Relaxed surfaces of Ba2AlBiO6 (Fm-3m)

Miller indices refer to the conventional cell with roughly a = 8.1 Å. A slab's termination, or an adsorbate's site, needn't be the most stable one. Unless it was free, the lattice is the bulk crystal's, which may come from another functional.

A (311) slab (10 Al, 20 Ba, 10 Bi and 60 O atoms), relaxed in r2SCAN+rVV10:
100
Lattice="5.7279 0 0 0 18.9972 0 0 0 28.0119" pbc="T T F"
Bi 0 2.594 7.471
O 0.77 12.688 8.366
O 4.958 12.688 8.366
O 0 8.011 8.529
Ba 0 17.344 8.47
O 2.864 17.489 8.491
O 0 0.87 8.57
O 1.568 3.27 8.608
O 4.16 3.27 8.608
Ba 2.864 7.951 8.627
Al 2.864 4.359 9.334
Al 0 13.988 9.382
Ba 2.864 0.958 9.58
Ba 0 10.437 9.617
O 1.335 15.157 9.594
O 4.393 15.157 9.594
O 1.597 5.697 9.655
O 4.131 5.697 9.655
O 2.864 10.244 9.799
Bi 2.864 16.463 10.237
Bi 0 6.924 10.258
Ba 2.864 12.783 10.54
Ba 0 3.51 10.933
O 1.313 17.85 10.902
O 4.415 17.85 10.902
O 2.864 3.553 10.975
O 0 13.121 10.956
O 1.489 8.245 11.059
O 4.239 8.245 11.059
Al 2.864 9.531 11.468
Al 0 18.923 11.728
O 1.345 1.274 11.975
O 4.383 1.274 11.975
O 1.476 10.833 12.09
O 4.252 10.833 12.09
O 2.864 15.55 12.117
O 0 5.948 12.178
Ba 2.864 6.096 12.192
Ba 0 15.583 12.19
Bi 2.864 2.561 12.789
Bi 0 12.129 12.767
Ba 0 8.625 13.316
O 2.864 8.803 13.405
Ba 2.864 18.095 13.408
O 0 18.196 13.375
O 1.37 3.898 13.458
O 4.358 3.898 13.458
O 1.494 13.447 13.467
O 4.234 13.447 13.467
Al 0 5.181 14.006
Al 2.864 14.68 14.006
O 1.494 15.913 14.545
O 4.234 15.913 14.545
O 2.864 1.559 14.607
O 1.37 6.464 14.554
O 4.358 6.464 14.554
O 0 11.164 14.637
Ba 2.864 11.265 14.604
Ba 0 1.737 14.696
Bi 2.864 7.801 15.223
Bi 0 17.23 15.245
Ba 2.864 4.266 15.819
O 0 4.414 15.834
Ba 0 13.776 15.821
O 2.864 13.81 15.895
O 1.476 18.526 15.922
O 4.252 18.526 15.922
O 1.345 9.088 16.037
O 4.383 9.088 16.037
Al 0 10.436 16.284
Al 2.864 0.831 16.544
O 1.489 2.117 16.953
O 4.239 2.117 16.953
O 2.864 6.81 17.037
Ba 0 6.853 17.079
O 1.313 11.509 17.109
O 4.415 11.509 17.109
O 0 16.238 17.056
Ba 2.864 16.576 17.472
Bi 0 3.438 17.754
Bi 2.864 12.896 17.775
O 2.864 0.118 18.213
O 1.597 4.665 18.356
O 4.131 4.665 18.356
Ba 2.864 9.404 18.432
O 1.335 14.202 18.418
O 4.393 14.202 18.418
Ba 0 18.923 18.395
Al 0 15.371 18.63
Al 2.864 6.003 18.678
Ba 2.864 2.411 19.385
O 1.568 7.092 19.404
O 4.16 7.092 19.404
O 0 9.492 19.442
O 0 2.351 19.482
O 2.864 11.87 19.521
Ba 0 12.015 19.542
O 0.77 16.671 19.646
O 4.958 16.671 19.646
Bi 0 7.768 20.541

A (311) slab (5 Al, 10 Ba, 5 Bi and 30 O atoms), relaxed in r2SCAN+rVV10 with the first 20 atoms held:
50
Lattice="5.7279 0 0 -2.8639 9.4986 0 0 0 27.4727" pbc="T T F"
Al 0 0 11.564
O 1.376 1.245 12.15
O 4.352 1.245 12.15
O 0 6.011 12.246
Ba 2.864 6.045 12.174
Bi 2.864 2.591 12.785
O 2.864 8.669 13.324
O 1.376 3.936 13.419
O 4.352 3.936 13.419
Ba 0 8.635 13.395
Al 0 5.181 14.006
Ba 0 1.727 14.617
O -1.376 6.426 14.593
O 1.376 6.426 14.593
O 2.864 1.693 14.688
Bi 2.864 7.772 15.227
Ba 2.864 4.318 15.838
O 0 4.351 15.766
O -1.376 9.117 15.862
O 1.376 9.117 15.862
Bi 0 2.247 7.727
O 0 7.965 8.477
O 1.568 3.23 8.553
O 4.16 3.23 8.553
Ba 2.864 7.777 8.576
O 0 0.891 9.33
Al 2.864 4.298 9.318
Ba 2.864 0.89 9.743
O -1.595 5.645 9.657
O 1.595 5.645 9.657
Bi 0 6.92 10.251
O 2.864 3.488 10.92
O -1.527 8.346 10.879
O 1.527 8.346 10.879
Ba 0 3.509 10.99
Al 2.864 0.881 16.528
O 1.501 2.161 16.987
O 4.227 2.161 16.987
O 2.864 6.866 17.088
Ba 0 7.11 17.377
Bi 0 3.468 17.708
O 2.864 0.143 18.195
O 1.529 4.77 18.361
O 4.199 4.77 18.361
Ba 2.864 9.474 18.369
Al 2.864 5.92 18.621
Ba 2.864 2.421 19.403
O 0 2.41 19.453
O -2.107 7.21 19.672
O 2.107 7.21 19.672

A (100) slab (3 Al, 6 Ba, 3 Bi and 18 O atoms), relaxed in r2SCAN+rVV10 with the first 10 atoms held:
30
Lattice="5.7279 0 0 0 5.7279 0 0 0 26.0046" pbc="T T F"
Bi 0 0 11.95
O 1.488 1.488 11.95
O 4.24 1.488 11.95
Al 2.864 2.864 11.95
O 1.488 4.24 11.95
O 4.24 4.24 11.95
O 2.864 2.864 13.896
Ba 2.864 0 13.975
Ba 0 2.864 13.975
O 0 0 14.054
Bi 2.864 2.68 7.699
O 0.765 4.275 7.658
O 4.963 4.275 7.658
O 1.404 1.224 7.967
O 4.323 1.224 7.967
Al 0 0.175 8.073
Ba 0 2.873 9.885
O 2.864 2.93 9.879
O 0 5.688 9.9
Ba 2.864 5.707 9.925
O 1.377 1.376 16.032
O 4.35 1.376 16.032
Bi 2.864 2.863 15.996
O 1.377 4.35 16.031
O 4.351 4.35 16.031
Al 0 -0.001 16.11
Ba 0 2.863 17.949
Ba 2.864 5.727 17.949
O 0 5.726 17.962
O 2.864 2.863 18.095

A (211) slab (7 Al, 14 Ba, 7 Bi and 42 O atoms), relaxed in r2SCAN+rVV10:
70
Lattice="5.7279 0 0 0 14.0304 0 0 0 27.31" pbc="T T F"
O 0.771 13.331 7.63
O 4.957 13.331 7.63
Bi 0 7.52 8.404
Ba 0 10.984 8.359
O 2.864 10.821 8.63
Ba 0 3.565 8.749
O 2.864 3.784 8.789
Al 0 0.231 8.984
O 1.333 1.3 9.492
O 4.395 1.3 9.492
O 1.509 8.39 9.495
O 4.218 8.39 9.495
O 0 5.943 9.668
Al 2.864 9.632 9.902
Ba 2.864 12.922 10.05
Bi 2.864 2.474 10.349
O 0 12.999 10.255
Ba 2.864 5.983 10.364
O 1.484 10.59 11.032
O 4.244 10.59 11.032
O 1.311 3.653 11.228
O 4.417 3.653 11.228
Ba 0 8.218 11.877
Bi 0 11.735 11.918
O 2.864 1.23 12.044
O 2.864 8.233 12.044
Ba 0 1.228 12.084
Al 0 4.607 12.205
O 1.33 5.843 12.683
O 4.398 5.843 12.683
O 1.488 12.939 12.828
O 4.24 12.939 12.828
Ba 2.864 10.526 13.537
O 0 10.459 13.598
Al 2.864 0 13.655
O 0 3.571 13.711
Bi 2.864 7.015 13.655
Ba 2.864 3.504 13.773
O 1.488 1.091 14.482
O 4.24 1.091 14.482
O 1.33 8.188 14.627
O 4.398 8.188 14.627
Al 0 9.423 15.105
Ba 0 12.802 15.226
O 2.864 5.797 15.266
O 2.864 12.801 15.266
Bi 0 2.295 15.392
Ba 0 5.813 15.433
O 1.311 10.377 16.082
O 4.417 10.377 16.082
O 1.484 3.44 16.278
O 4.244 3.44 16.278
Ba 2.864 8.047 16.946
Bi 2.864 11.556 16.961
O 0 1.032 17.055
Ba 2.864 1.109 17.26
Al 2.864 4.398 17.408
O 0 8.088 17.642
O 1.509 5.641 17.815
O 4.218 5.641 17.815
O 1.333 12.73 17.818
O 4.395 12.73 17.818
Al 0 13.8 18.326
O 2.864 10.246 18.52
Ba 0 10.465 18.561
O 2.864 3.209 18.68
Bi 0 6.51 18.906
Ba 0 3.047 18.951
O 0.771 0.7 19.68
O 4.957 0.7 19.68

A (110) slab (4 Al, 8 Ba, 4 Bi and 24 O atoms), relaxed in r2SCAN+rVV10:
40
Lattice="5.7279 0 0 0 8.1004 0 0 0 27.3675" pbc="T T F"
O 1.27 0 8.036
O 4.458 0 8.036
Bi 2.864 0 9.186
Ba 0 1.921 9.219
O 2.864 2.372 9.199
O 2.864 5.728 9.199
Ba 0 6.18 9.219
Al 2.864 4.05 9.763
O 1.408 4.05 10.765
O 4.32 4.05 10.765
O 1.412 0 10.861
O 4.316 0 10.861
Al 0 0 12.186
O 0 1.948 12.226
Ba 2.864 1.953 12.242
Ba 2.864 6.148 12.242
O 0 6.152 12.226
Bi 0 4.05 12.285
O 1.364 0 13.627
O 4.364 0 13.627
O 1.5 4.05 13.741
O 4.228 4.05 13.741
Bi 2.864 0 15.082
Ba 0 2.097 15.125
O 2.864 2.102 15.141
Ba 0 6.003 15.125
O 2.864 5.998 15.141
Al 2.864 4.05 15.182
O 1.452 4.05 16.507
O 4.276 4.05 16.507
O 1.456 0 16.603
O 4.271 0 16.603
Al 0 0 17.605
Ba 2.864 2.129 18.149
Ba 2.864 5.971 18.149
O 0 1.678 18.168
Bi 0 4.05 18.181
O 0 6.422 18.168
O 1.594 4.05 19.332
O 4.133 4.05 19.332
